Relaxed surfaces of Ba2ZnP2 (Ibam)

Miller indices refer to the conventional cell with roughly a = 13.1 Å, b = 6.7 Å, c = 6.4 Å. A slab's termination, or an adsorbate's site, needn't be the most stable one. Unless it was free, the lattice is the bulk crystal's, which may come from another functional.

A (100) slab with CO added as an adsorbate (Ba8COP8Zn4), relaxed in r2SCAN with the first 12 atoms held:
22
Lattice="6.4002 0 0 0 6.7848 0 0 0 26.0959" pbc="T T F"
Ba 3.2 1.415 6.68
Ba 0 5.37 6.68
P 0 2.019 7.158
P 3.2 4.766 7.158
Zn 1.6 3.392 8.531
Zn 4.8 3.392 8.531
P 3.2 2.042 9.878
P 0 4.743 9.878
Ba 0 1.288 10.341
Ba 3.2 5.497 10.341
Ba 3.2 2.104 13.255
Ba 0 4.681 13.255
P 3.2 5.349 13.704
P 6.398 1.288 13.776
Zn 1.725 6.753 15.066
Zn 4.68 6.756 15.063
P 6.398 5.463 16.304
P 3.203 1.28 16.491
Ba 0.005 1.811 17.077
Ba 3.265 4.66 17.205
C 6.211 4.522 17.899
O 0.853 4.141 18.513

A (100) slab with CO added as an adsorbate (Ba8COP8Zn4), relaxed in r2SCAN with the first 12 atoms held:
22
Lattice="6.4002 0 0 0 6.7848 0 0 0 26.0959" pbc="T T F"
Ba 3.2 1.415 6.68
Ba 0 5.37 6.68
P 0 2.019 7.158
P 3.2 4.766 7.158
Zn 1.6 3.392 8.531
Zn 4.8 3.392 8.531
P 3.2 2.042 9.878
P 0 4.743 9.878
Ba 0 1.288 10.341
Ba 3.2 5.497 10.341
Ba 3.2 2.104 13.255
Ba 0 4.681 13.255
P 0.003 1.357 13.725
P 3.201 5.435 13.714
Zn 1.605 6.777 15.06
Zn 4.801 6.78 15.056
P 3.196 1.36 16.44
P 0 5.41 16.431
Ba 0.018 1.987 16.942
Ba 3.202 4.825 16.979
C 4.516 6.719 18.814
O 5.128 0.73 19.377

A (100) slab with CO added as an adsorbate (Ba8COP8Zn4), relaxed in r2SCAN with the first 12 atoms held:
22
Lattice="6.4002 0 0 0 6.7848 0 0 0 26.0959" pbc="T T F"
Ba 3.2 1.415 6.68
Ba 0 5.37 6.68
P 0 2.019 7.158
P 3.2 4.766 7.158
Zn 1.6 3.392 8.531
Zn 4.8 3.392 8.531
P 3.2 2.042 9.878
P 0 4.743 9.878
Ba 0 1.288 10.341
Ba 3.2 5.497 10.341
Ba 3.2 2.104 13.255
Ba 0 4.681 13.255
P 0.008 1.343 13.713
P 3.204 5.428 13.72
Zn 4.8 0.016 15.043
Zn 1.609 0.004 15.069
P 3.213 1.358 16.433
P 0.007 5.4 16.426
Ba 6.398 1.966 16.975
Ba 3.239 4.83 16.953
C 0.722 4.104 19.024
O 1.352 4.811 19.669
